Relaxed structures from a DFT study of Ca on Ru's site at the coherent twin boundary on (10-11) in Ru (P63/mmc)

They can include metastable forms and reference structures, such as a clean host or a free molecule. Learned potentials proposed many of the starting structures, and made any amorphous part.

A guest at one site (CaRu251), relaxed in r2SCAN:
252
Lattice="0 -9.7272 0 9.465 4.8636 0 0 0 37.0777" pbc="T T T"
Ru 0 -4.648 0.791
Ru 2.705 -4.648 0.791
Ru 5.409 -4.648 0.792
Ru 8.113 -4.646 0.792
Ru 1.352 0.216 0.792
Ru 4.056 0.217 0.792
Ru 6.76 0.215 0.792
Ru 0 -7.266 1.132
Ru 2.704 -7.266 1.132
Ru 1.352 -2.405 1.132
Ru 4.057 -2.404 1.135
Ru 6.761 -2.401 1.13
Ru 5.408 2.462 1.13
Ru 8.113 2.46 1.135
Ru 1.352 -5.772 2.838
Ru 4.059 -5.769 2.836
Ru 6.758 -5.773 2.841
Ru 0 -0.909 2.833
Ru 2.704 -0.909 2.833
Ru 5.411 -0.91 2.841
Ru 8.111 -0.905 2.836
Ru 1.352 -8.392 3.186
Ru 2.707 -3.529 3.179
Ru 5.409 -3.527 3.185
Ru 8.108 -3.531 3.184
Ru 4.061 1.333 3.184
Ru 6.76 1.336 3.185
Ru 9.462 1.335 3.179
Ru 2.709 -6.915 4.898
Ru 5.41 -6.909 4.906
Ru 9.461 -2.052 4.898
Ru 1.352 -2.042 4.907
Ru 4.059 -2.038 4.904
Ru 6.759 -2.046 4.906
Ru 8.111 2.826 4.904
Ru 1.352 -4.654 5.245
Ru 4.046 -4.659 5.229
Ru 6.766 -4.655 5.228
Ru 9.449 -4.674 5.213
Ru 2.72 0.189 5.213
Ru 5.403 0.208 5.228
Ru 8.124 0.204 5.229
Ru 1.352 -8.077 6.849
Ru 2.706 -3.154 6.935
Ru 5.411 -3.17 6.931
Ru 8.13 -3.164 6.94
Ru 4.04 1.699 6.94
Ru 6.758 1.694 6.931
Ru 9.464 1.71 6.935
Ru 2.773 -5.71 7.244
Ru 9.396 -0.847 7.244
Ru 5.416 -5.748 7.316
Ru 1.352 -0.874 7.345
Ru 4.062 -0.891 7.307
Ru 6.753 -0.885 7.316
Ru 8.107 3.972 7.307
Ca 1.352 -6.916 9.217
Ru 4.117 -6.947 9.217
Ru 9.441 -4.403 9.217
Ru 4.041 -4.344 9.217
Ru 6.755 -4.336 9.217
Ru 1.352 -4.211 9.217
Ru 2.731 -2.083 9.217
Ru 5.403 -2.086 9.217
Ru 8.052 -2.084 9.217
Ru 2.728 0.461 9.217
Ru 5.414 0.528 9.217
Ru 8.128 0.52 9.217
Ru 6.766 2.778 9.217
Ru 9.439 2.78 9.217
Ru 5.416 -5.748 11.117
Ru 1.352 -0.874 11.088
Ru 4.062 -0.891 11.126
Ru 6.753 -0.885 11.117
Ru 8.107 3.972 11.126
Ru 2.773 -5.71 11.19
Ru 9.396 -0.847 11.19
Ru 2.706 -3.154 11.498
Ru 5.411 -3.17 11.503
Ru 8.13 -3.164 11.494
Ru 4.04 1.699 11.494
Ru 6.758 1.694 11.503
Ru 9.464 1.71 11.498
Ru 1.352 -8.077 11.585
Ru 1.352 -4.654 13.188
Ru 4.046 -4.659 13.205
Ru 6.766 -4.655 13.205
Ru 9.449 -4.674 13.22
Ru 2.72 0.189 13.22
Ru 5.403 0.208 13.205
Ru 8.124 0.204 13.205
Ru 2.709 -6.915 13.536
Ru 5.41 -6.909 13.528
Ru 9.461 -2.052 13.536
Ru 1.352 -2.042 13.526
Ru 4.059 -2.038 13.529
Ru 6.759 -2.046 13.528
Ru 8.111 2.826 13.529
Ru 1.352 -8.392 15.247
Ru 5.409 -3.527 15.248
Ru 8.108 -3.531 15.25
Ru 4.061 1.333 15.25
Ru 6.76 1.336 15.248
Ru 2.707 -3.529 15.254
Ru 9.462 1.335 15.254
Ru 1.352 -5.772 15.595
Ru 4.059 -5.769 15.597
Ru 6.758 -5.773 15.592
Ru 0 -0.909 15.601
Ru 2.704 -0.909 15.601
Ru 5.411 -0.91 15.592
Ru 8.111 -0.905 15.597
Ru 0 -7.266 17.301
Ru 2.704 -7.266 17.301
Ru 1.352 -2.405 17.302
Ru 4.057 -2.404 17.298
Ru 6.761 -2.401 17.303
Ru 5.408 2.462 17.303
Ru 8.113 2.46 17.298
Ru 0 -4.648 17.643
Ru 2.705 -4.648 17.643
Ru 5.409 -4.648 17.642
Ru 8.113 -4.646 17.641
Ru 1.352 0.216 17.642
Ru 4.056 0.217 17.641
Ru 6.76 0.215 17.642
Ru 1.352 -6.137 19.353
Ru 4.058 -6.138 19.351
Ru 6.761 -6.137 19.354
Ru 0 -1.275 19.354
Ru 2.704 -1.275 19.354
Ru 5.408 -1.273 19.354
Ru 8.111 -1.275 19.351
Ru -0.001 -8.383 19.694
Ru 1.352 -3.519 19.693
Ru 4.057 -3.519 19.693
Ru 6.76 -3.518 19.695
Ru 2.705 1.344 19.694
Ru 5.409 1.346 19.695
Ru 8.112 1.345 19.693
Ru 0.001 -5.013 21.399
Ru 2.703 -5.013 21.399
Ru 5.408 -5.013 21.399
Ru 8.112 -5.014 21.398
Ru 4.057 -0.15 21.398
Ru 1.352 -0.15 21.399
Ru 6.761 -0.15 21.399
Ru 1.352 -7.255 21.745
Ru 4.056 -7.256 21.745
Ru 0 -2.392 21.746
Ru 2.705 -2.392 21.746
Ru 5.409 -2.392 21.745
Ru 8.114 -2.392 21.745
Ru 6.761 2.471 21.745
Ru 0.001 -8.741 23.464
Ru 1.352 -3.879 23.463
Ru 4.057 -3.878 23.464
Ru 6.761 -3.878 23.464
Ru 2.704 0.986 23.464
Ru 5.408 0.985 23.464
Ru 8.112 0.986 23.464
Ru 0 -6.124 23.784
Ru 2.705 -6.124 23.784
Ru 5.409 -6.124 23.784
Ru 1.352 -1.261 23.784
Ru 4.056 -1.26 23.784
Ru 6.761 -1.261 23.784
Ru 8.113 3.603 23.784
Ru 1.352 -7.614 25.481
Ru 4.057 -7.614 25.481
Ru 5.408 -2.75 25.481
Ru 8.113 -2.75 25.481
Ru 0 -2.75 25.482
Ru 2.704 -2.75 25.482
Ru 6.761 2.113 25.481
Ru 1.352 -5.036 25.871
Ru 4.056 -5.036 25.871
Ru 6.761 -5.036 25.871
Ru 0 -0.172 25.872
Ru 2.704 -0.172 25.872
Ru 5.409 -0.173 25.871
Ru 8.113 -0.172 25.871
Ru 1.352 -8.706 27.756
Ru 0 -6.466 27.756
Ru 2.704 -6.466 27.756
Ru 5.408 -6.466 27.756
Ru 0 -3.843 27.756
Ru 2.704 -3.843 27.756
Ru 5.409 -3.842 27.756
Ru 8.113 -3.842 27.756
Ru 1.352 -1.603 27.756
Ru 4.056 -1.602 27.756
Ru 6.761 -1.602 27.756
Ru 4.056 1.021 27.756
Ru 6.761 1.021 27.756
Ru 8.113 3.261 27.756
Ru 1.352 -5.036 29.64
Ru 4.056 -5.036 29.64
Ru 6.761 -5.036 29.64
Ru 0 -0.172 29.64
Ru 2.704 -0.172 29.64
Ru 5.409 -0.173 29.64
Ru 8.113 -0.172 29.64
Ru 1.352 -7.614 30.03
Ru 4.057 -7.614 30.03
Ru 5.408 -2.75 30.03
Ru 8.113 -2.75 30.03
Ru 0 -2.75 30.029
Ru 2.704 -2.75 30.029
Ru 6.761 2.113 30.03
Ru 0 -6.124 31.727
Ru 2.705 -6.124 31.727
Ru 5.409 -6.124 31.727
Ru 1.352 -1.261 31.727
Ru 4.056 -1.26 31.727
Ru 6.761 -1.261 31.727
Ru 8.113 3.603 31.727
Ru 0.001 -8.741 32.047
Ru 1.352 -3.879 32.048
Ru 4.057 -3.878 32.048
Ru 6.761 -3.878 32.047
Ru 2.704 0.986 32.047
Ru 5.408 0.985 32.047
Ru 8.112 0.986 32.048
Ru 1.352 -7.255 33.766
Ru 4.056 -7.256 33.767
Ru 0 -2.392 33.765
Ru 2.705 -2.392 33.765
Ru 5.409 -2.392 33.766
Ru 8.114 -2.392 33.767
Ru 6.761 2.471 33.766
Ru 0.001 -5.013 34.112
Ru 2.703 -5.013 34.112
Ru 5.408 -5.013 34.112
Ru 8.112 -5.014 34.113
Ru 4.057 -0.15 34.113
Ru 1.352 -0.15 34.112
Ru 6.761 -0.15 34.112
Ru -0.001 -8.383 35.817
Ru 1.352 -3.519 35.818
Ru 4.057 -3.519 35.818
Ru 6.76 -3.518 35.816
Ru 2.705 1.344 35.817
Ru 5.409 1.346 35.816
Ru 8.112 1.345 35.818
Ru 1.352 -6.137 36.158
Ru 4.058 -6.138 36.16
Ru 6.761 -6.137 36.157
Ru 0 -1.275 36.157
Ru 2.704 -1.275 36.157
Ru 5.408 -1.273 36.157
Ru 8.111 -1.275 36.16

A guest at one site (CaRu251), relaxed in r2SCAN:
252
Lattice="0 -9.7272 0 9.465 4.8636 0 0 0 37.0777" pbc="T T T"
Ru 0 -4.649 0.79
Ru 2.704 -4.648 0.79
Ru 5.409 -4.649 0.79
Ru 8.113 -4.647 0.786
Ru 1.352 0.217 0.79
Ru 4.056 0.217 0.79
Ru 6.761 0.216 0.786
Ru 0 -7.267 1.132
Ru 2.704 -7.264 1.133
Ru 1.353 -2.405 1.13
Ru 4.056 -2.405 1.13
Ru 6.762 -2.404 1.129
Ru 5.409 2.46 1.132
Ru 8.111 2.46 1.129
Ru 1.35 -5.775 2.83
Ru 4.058 -5.775 2.83
Ru 6.761 -5.776 2.838
Ru 2.704 -0.9 2.842
Ru 5.411 -0.91 2.834
Ru 8.113 -0.912 2.838
Ru 9.463 3.953 2.834
Ru 1.35 -8.397 3.181
Ru 2.704 -3.526 3.184
Ru 5.411 -3.535 3.179
Ru 8.11 -3.529 3.18
Ru 4.059 1.33 3.181
Ru 6.764 1.335 3.18
Ru 9.463 1.329 3.179
Ru 2.704 -6.898 4.907
Ru 5.417 -6.907 4.906
Ru 1.348 -2.051 4.881
Ru 4.06 -2.051 4.881
Ru 6.757 -2.045 4.897
Ru 9.457 -2.043 4.906
Ru 8.117 2.819 4.897
Ru -0.001 -9.523 5.217
Ru 1.346 -4.66 5.219
Ru 4.063 -4.66 5.219
Ru 6.769 -4.656 5.227
Ru 2.704 0.206 5.242
Ru 5.409 0.205 5.217
Ru 8.105 0.208 5.227
Ru 1.332 -8.004 6.892
Ru 2.704 -3.168 6.912
Ru 5.415 -3.18 6.936
Ru 8.122 -3.167 6.944
Ru 4.077 1.723 6.892
Ru 6.752 1.697 6.944
Ru 9.459 1.684 6.936
Ru 1.323 -0.955 7.234
Ru 4.086 -0.955 7.234
Ru 2.704 -5.765 7.33
Ru 5.415 -5.734 7.316
Ru 6.756 -0.885 7.317
Ru 9.458 -0.87 7.316
Ru 8.118 3.978 7.317
Ru 1.332 -6.879 9.217
Ru 4.077 -6.879 9.217
Ru 1.325 -4.312 9.217
Ru 4.083 -4.312 9.217
Ru 6.752 -4.291 9.217
Ru 9.367 -4.295 9.217
Ru 2.704 -2.167 9.217
Ru 0.027 -2.04 9.217
Ru 5.381 -2.04 9.217
Ru 8.097 -2.046 9.217
Ca 2.704 0.523 9.217
Ru 5.507 0.569 9.217
Ru 8.121 0.572 9.217
Ru 6.777 2.818 9.217
Ru 2.704 -5.765 11.104
Ru 5.415 -5.734 11.117
Ru 6.756 -0.885 11.117
Ru 9.458 -0.87 11.117
Ru 8.118 3.978 11.117
Ru 1.323 -0.955 11.199
Ru 4.086 -0.955 11.199
Ru 1.332 -8.004 11.542
Ru 2.704 -3.168 11.522
Ru 5.415 -3.18 11.498
Ru 8.122 -3.167 11.489
Ru 4.077 1.723 11.542
Ru 6.752 1.697 11.489
Ru 9.459 1.684 11.498
Ru -0.001 -9.523 13.217
Ru 1.346 -4.66 13.215
Ru 4.063 -4.66 13.215
Ru 6.769 -4.656 13.207
Ru 2.704 0.206 13.191
Ru 5.409 0.205 13.217
Ru 8.105 0.208 13.207
Ru 2.704 -6.898 13.526
Ru 5.417 -6.907 13.527
Ru 6.757 -2.045 13.537
Ru 9.457 -2.043 13.527
Ru 8.117 2.819 13.537
Ru 1.348 -2.051 13.553
Ru 4.06 -2.051 13.553
Ru 2.704 -3.526 15.249
Ru 1.35 -8.397 15.253
Ru 5.411 -3.535 15.254
Ru 8.11 -3.529 15.253
Ru 4.059 1.33 15.253
Ru 6.764 1.335 15.253
Ru 9.463 1.329 15.254
Ru 1.35 -5.775 15.603
Ru 4.058 -5.775 15.603
Ru 6.761 -5.776 15.596
Ru 2.704 -0.9 15.592
Ru 5.411 -0.91 15.599
Ru 8.113 -0.912 15.596
Ru 9.463 3.953 15.599
Ru 0 -7.267 17.302
Ru 2.704 -7.264 17.301
Ru 1.353 -2.405 17.303
Ru 4.056 -2.405 17.303
Ru 6.762 -2.404 17.304
Ru 5.409 2.46 17.302
Ru 8.111 2.46 17.304
Ru 0 -4.649 17.644
Ru 2.704 -4.648 17.643
Ru 5.409 -4.649 17.644
Ru 8.113 -4.647 17.647
Ru 1.352 0.217 17.644
Ru 4.056 0.217 17.644
Ru 6.761 0.216 17.647
Ru 1.352 -6.14 19.356
Ru 4.057 -6.14 19.356
Ru 6.761 -6.138 19.356
Ru 0.001 -1.275 19.355
Ru 2.704 -1.273 19.353
Ru 5.408 -1.275 19.355
Ru 8.112 -1.274 19.356
Ru -0.001 -8.383 19.694
Ru 1.353 -3.52 19.696
Ru 4.056 -3.52 19.696
Ru 6.76 -3.519 19.697
Ru 2.704 1.344 19.696
Ru 5.409 1.344 19.694
Ru 8.113 1.344 19.697
Ru 0 -5.015 21.4
Ru 2.704 -5.013 21.4
Ru 5.408 -5.015 21.4
Ru 8.113 -5.014 21.4
Ru 1.351 -0.151 21.4
Ru 4.057 -0.151 21.4
Ru 6.761 -0.151 21.4
Ru 1.353 -7.256 21.747
Ru 4.055 -7.256 21.747
Ru 0 -2.393 21.746
Ru 2.704 -2.392 21.746
Ru 5.409 -2.393 21.746
Ru 8.113 -2.393 21.747
Ru 6.76 2.471 21.747
Ru 0 -8.743 23.465
Ru 1.352 -3.879 23.465
Ru 4.056 -3.879 23.465
Ru 6.761 -3.879 23.465
Ru 2.704 0.985 23.465
Ru 5.408 0.985 23.465
Ru 8.112 0.985 23.465
Ru 0 -6.125 23.785
Ru 2.704 -6.125 23.785
Ru 5.409 -6.125 23.785
Ru 1.352 -1.261 23.785
Ru 4.056 -1.261 23.785
Ru 6.761 -1.261 23.786
Ru 8.113 3.602 23.786
Ru 1.352 -7.615 25.482
Ru 4.057 -7.615 25.482
Ru 0 -2.751 25.482
Ru 2.704 -2.751 25.482
Ru 5.408 -2.751 25.482
Ru 8.113 -2.751 25.482
Ru 6.761 2.112 25.482
Ru 1.352 -5.037 25.871
Ru 4.056 -5.037 25.871
Ru 6.761 -5.037 25.872
Ru 0 -0.174 25.871
Ru 2.704 -0.174 25.872
Ru 5.409 -0.174 25.871
Ru 8.113 -0.173 25.872
Ru 1.352 -8.707 27.756
Ru 0 -6.467 27.756
Ru 2.704 -6.467 27.756
Ru 5.408 -6.467 27.756
Ru 0 -3.843 27.756
Ru 2.704 -3.844 27.756
Ru 5.408 -3.843 27.756
Ru 8.113 -3.843 27.756
Ru 1.352 -1.603 27.756
Ru 4.056 -1.603 27.756
Ru 6.762 -1.603 27.756
Ru 4.057 1.02 27.756
Ru 6.76 1.02 27.756
Ru 8.112 3.26 27.756
Ru 1.352 -5.037 29.64
Ru 4.056 -5.037 29.64
Ru 6.761 -5.037 29.639
Ru 0 -0.174 29.64
Ru 2.704 -0.174 29.639
Ru 5.409 -0.174 29.64
Ru 8.113 -0.173 29.639
Ru 1.352 -7.615 30.029
Ru 4.057 -7.615 30.029
Ru 0 -2.751 30.029
Ru 2.704 -2.751 30.029
Ru 5.408 -2.751 30.029
Ru 8.113 -2.751 30.029
Ru 6.761 2.112 30.029
Ru 0 -6.125 31.726
Ru 2.704 -6.125 31.726
Ru 5.409 -6.125 31.726
Ru 1.352 -1.261 31.726
Ru 4.056 -1.261 31.726
Ru 6.761 -1.261 31.726
Ru 8.113 3.602 31.726
Ru 0 -8.743 32.046
Ru 1.352 -3.879 32.047
Ru 4.056 -3.879 32.047
Ru 6.761 -3.879 32.046
Ru 2.704 0.985 32.046
Ru 5.408 0.985 32.046
Ru 8.112 0.985 32.046
Ru 1.353 -7.256 33.764
Ru 4.055 -7.256 33.764
Ru 0 -2.393 33.765
Ru 2.704 -2.392 33.766
Ru 5.409 -2.393 33.765
Ru 8.113 -2.393 33.764
Ru 6.76 2.471 33.764
Ru 0 -5.015 34.111
Ru 2.704 -5.013 34.111
Ru 5.408 -5.015 34.111
Ru 8.113 -5.014 34.111
Ru 1.351 -0.151 34.111
Ru 4.057 -0.151 34.111
Ru 6.761 -0.151 34.111
Ru -0.001 -8.383 35.817
Ru 1.353 -3.52 35.815
Ru 4.056 -3.52 35.815
Ru 6.76 -3.519 35.814
Ru 2.704 1.344 35.816
Ru 5.409 1.344 35.817
Ru 8.113 1.344 35.814
Ru 1.352 -6.14 36.155
Ru 4.057 -6.14 36.155
Ru 6.761 -6.138 36.155
Ru 0.001 -1.275 36.156
Ru 2.704 -1.273 36.158
Ru 5.408 -1.275 36.156
Ru 8.112 -1.274 36.155

A guest at one site (CaRu251), relaxed in r2SCAN:
252
Lattice="0 -9.7272 0 9.465 4.8636 0 0 0 37.0777" pbc="T T T"
Ru 2.704 -4.646 0.787
Ru 5.411 -4.643 0.785
Ru 8.11 -4.648 0.791
Ru 1.353 0.216 0.784
Ru 4.056 0.216 0.784
Ru 6.764 0.216 0.791
Ru 9.462 0.221 0.785
Ru 2.704 -7.262 1.129
Ru 1.349 -2.401 1.122
Ru 4.06 -2.401 1.122
Ru 6.76 -2.4 1.13
Ru 9.459 -2.402 1.128
Ru 5.415 2.461 1.128
Ru 8.113 2.464 1.13
Ru 1.348 -5.783 2.822
Ru 4.061 -5.783 2.822
Ru 6.764 -5.769 2.839
Ru 2.704 -0.902 2.834
Ru 5.412 -0.897 2.835
Ru 8.11 -0.906 2.839
Ru 9.461 3.966 2.835
Ru 1.339 -8.403 3.175
Ru 0.007 -3.528 3.177
Ru 2.704 -3.519 3.191
Ru 5.401 -3.528 3.177
Ru 8.117 -3.521 3.185
Ru 4.07 1.325 3.175
Ru 6.757 1.342 3.185
Ru 2.704 -6.944 4.844
Ru 0.012 -6.908 4.924
Ru 5.397 -6.908 4.924
Ru 1.342 -2.025 4.906
Ru 4.066 -2.025 4.906
Ru 6.76 -2.044 4.91
Ru 8.114 2.819 4.91
Ru 6.755 -4.662 5.231
Ru 9.457 -4.661 5.22
Ru 1.308 -4.63 5.156
Ru 4.1 -4.63 5.156
Ru 2.704 0.226 5.247
Ru 5.416 0.202 5.22
Ru 8.119 0.202 5.231
Ru 1.324 -8.076 6.938
Ru 0.024 -3.189 6.944
Ru 5.384 -3.189 6.944
Ru 8.095 -3.177 6.938
Ru 2.704 -3.001 6.903
Ru 4.084 1.651 6.938
Ru 6.778 1.687 6.938
Ru 5.496 -5.758 7.325
Ca 2.704 -5.618 7.307
Ru 1.33 -0.868 7.34
Ru 4.079 -0.868 7.34
Ru 6.759 -0.889 7.332
Ru 9.378 -0.894 7.325
Ru 8.115 3.975 7.332
Ru 0 -9.191 9.225
Ru 1.342 -6.964 9.248
Ru 4.067 -6.964 9.248
Ru 6.753 -4.319 9.238
Ru 2.704 -2.067 9.227
Ru 5.421 -2.063 9.225
Ru 8.107 -2.088 9.226
Ru 5.408 0.536 9.225
Ru 8.121 0.544 9.238
Ru 2.704 0.568 9.239
Ru 6.767 2.776 9.226
Ru 9.452 2.8 9.225
Ru 1.317 -4.268 9.374
Ru 4.091 -4.268 9.374
Ru 2.704 -5.753 11.104
Ru 5.415 -5.759 11.13
Ru 1.349 -0.892 11.115
Ru 4.06 -0.892 11.115
Ru 6.759 -0.892 11.127
Ru 9.459 -0.895 11.13
Ru 8.115 3.971 11.127
Ru 1.351 -8.048 11.517
Ru 2.704 -3.171 11.5
Ru 5.413 -3.177 11.5
Ru 8.114 -3.173 11.514
Ru 4.058 1.68 11.517
Ru 6.759 1.69 11.514
Ru 9.461 1.686 11.5
Ru 1.351 -4.666 13.211
Ru 4.058 -4.666 13.211
Ru 6.759 -4.664 13.21
Ru 9.461 -4.666 13.211
Ru 2.704 0.208 13.201
Ru 5.412 0.197 13.211
Ru 8.115 0.2 13.21
Ru -0.001 -6.914 13.532
Ru 2.704 -6.909 13.525
Ru 5.409 -6.914 13.532
Ru 1.35 -2.044 13.536
Ru 4.059 -2.044 13.536
Ru 6.763 -2.046 13.533
Ru 8.111 2.818 13.533
Ru 1.352 -8.397 15.248
Ru 0.001 -3.533 15.248
Ru 2.704 -3.531 15.246
Ru 5.408 -3.533 15.248
Ru 8.113 -3.534 15.25
Ru 4.056 1.33 15.248
Ru 6.761 1.329 15.25
Ru 1.353 -5.776 15.596
Ru 4.055 -5.776 15.596
Ru 6.76 -5.775 15.597
Ru 0.001 -0.912 15.593
Ru 2.704 -0.91 15.589
Ru 5.408 -0.912 15.593
Ru 8.114 -0.911 15.597
Ru 0.001 -7.27 17.3
Ru 2.704 -7.268 17.299
Ru 1.352 -2.408 17.299
Ru 4.056 -2.408 17.299
Ru 6.761 -2.406 17.3
Ru 5.408 2.457 17.3
Ru 8.113 2.458 17.3
Ru -0.001 -4.651 17.639
Ru 2.704 -4.651 17.64
Ru 5.409 -4.651 17.639
Ru 8.113 -4.651 17.641
Ru 1.353 0.213 17.641
Ru 4.056 0.213 17.641
Ru 6.761 0.213 17.641
Ru 1.352 -6.141 19.351
Ru 4.057 -6.141 19.351
Ru 6.761 -6.141 19.351
Ru 0 -1.278 19.351
Ru 2.704 -1.276 19.351
Ru 5.408 -1.278 19.351
Ru 8.113 -1.277 19.351
Ru 0 -8.385 19.691
Ru 1.353 -3.521 19.692
Ru 4.056 -3.521 19.692
Ru 6.76 -3.521 19.692
Ru 2.704 1.342 19.691
Ru 5.409 1.342 19.691
Ru 8.113 1.342 19.692
Ru 0 -5.016 21.396
Ru 2.704 -5.016 21.397
Ru 5.408 -5.016 21.396
Ru 8.113 -5.016 21.396
Ru 1.352 -0.153 21.396
Ru 4.057 -0.153 21.396
Ru 6.761 -0.152 21.396
Ru 1.352 -7.258 21.743
Ru 4.056 -7.258 21.743
Ru -0.001 -2.395 21.742
Ru 2.704 -2.395 21.742
Ru 5.409 -2.395 21.742
Ru 8.113 -2.395 21.744
Ru 6.76 2.469 21.744
Ru 0 -8.744 23.461
Ru 1.352 -3.88 23.461
Ru 4.056 -3.88 23.461
Ru 6.761 -3.88 23.461
Ru 2.704 0.984 23.462
Ru 5.408 0.983 23.461
Ru 8.112 0.983 23.461
Ru 0 -6.126 23.781
Ru 2.704 -6.127 23.781
Ru 5.409 -6.126 23.781
Ru 1.352 -1.262 23.782
Ru 4.056 -1.262 23.782
Ru 6.76 -1.263 23.782
Ru 8.113 3.601 23.782
Ru 1.352 -7.616 25.478
Ru 4.056 -7.616 25.478
Ru 0 -2.752 25.478
Ru 2.704 -2.753 25.478
Ru 5.408 -2.752 25.478
Ru 8.113 -2.752 25.478
Ru 6.761 2.111 25.478
Ru 1.352 -5.038 25.868
Ru 4.056 -5.038 25.868
Ru 6.76 -5.038 25.868
Ru 0 -0.175 25.868
Ru 2.704 -0.175 25.868
Ru 5.409 -0.175 25.868
Ru 8.113 -0.175 25.868
Ru 1.352 -8.707 27.752
Ru 0 -6.467 27.752
Ru 2.704 -6.467 27.754
Ru 5.408 -6.467 27.752
Ru 0 -3.843 27.752
Ru 2.704 -3.843 27.753
Ru 5.408 -3.843 27.752
Ru 8.113 -3.843 27.752
Ru 1.352 -1.603 27.752
Ru 4.057 -1.603 27.752
Ru 6.761 -1.604 27.753
Ru 4.057 1.02 27.752
Ru 6.761 1.02 27.752
Ru 8.113 3.26 27.753
Ru 1.352 -5.037 29.636
Ru 4.057 -5.037 29.636
Ru 6.761 -5.037 29.636
Ru 0 -0.173 29.637
Ru 2.704 -0.173 29.636
Ru 5.408 -0.173 29.637
Ru 8.113 -0.174 29.636
Ru 1.352 -7.615 30.026
Ru 4.056 -7.615 30.026
Ru 0 -2.751 30.026
Ru 2.704 -2.752 30.027
Ru 5.409 -2.751 30.026
Ru 8.113 -2.752 30.026
Ru 6.76 2.112 30.026
Ru 0.001 -6.125 31.723
Ru 2.704 -6.125 31.723
Ru 5.408 -6.125 31.723
Ru 1.351 -1.261 31.723
Ru 4.057 -1.261 31.723
Ru 6.761 -1.261 31.722
Ru 8.113 3.602 31.722
Ru 0 -8.742 32.044
Ru 1.353 -3.878 32.043
Ru 4.055 -3.878 32.043
Ru 6.76 -3.878 32.043
Ru 2.704 0.985 32.043
Ru 5.409 0.986 32.044
Ru 8.113 0.985 32.043
Ru 1.352 -7.256 33.762
Ru 4.057 -7.256 33.762
Ru 0 -2.391 33.763
Ru 2.704 -2.391 33.761
Ru 5.409 -2.391 33.763
Ru 8.113 -2.392 33.761
Ru 6.761 2.472 33.761
Ru 2.704 -5.012 34.108
Ru 5.41 -5.014 34.109
Ru 8.113 -5.013 34.107
Ru 1.352 -0.151 34.107
Ru 4.057 -0.151 34.107
Ru 9.463 -0.15 34.109
Ru 6.761 -0.149 34.107
Ru 0 -8.381 35.813
Ru 1.352 -3.519 35.812
Ru 4.057 -3.519 35.812
Ru 6.762 -3.518 35.812
Ru 2.704 1.345 35.812
Ru 5.409 1.346 35.813
Ru 8.111 1.345 35.812
Ru 1.352 -6.138 36.155
Ru 4.056 -6.138 36.155
Ru 6.76 -6.136 36.151
Ru 0 -1.275 36.156
Ru 2.704 -1.275 36.152
Ru 5.409 -1.275 36.156
Ru 8.114 -1.272 36.151
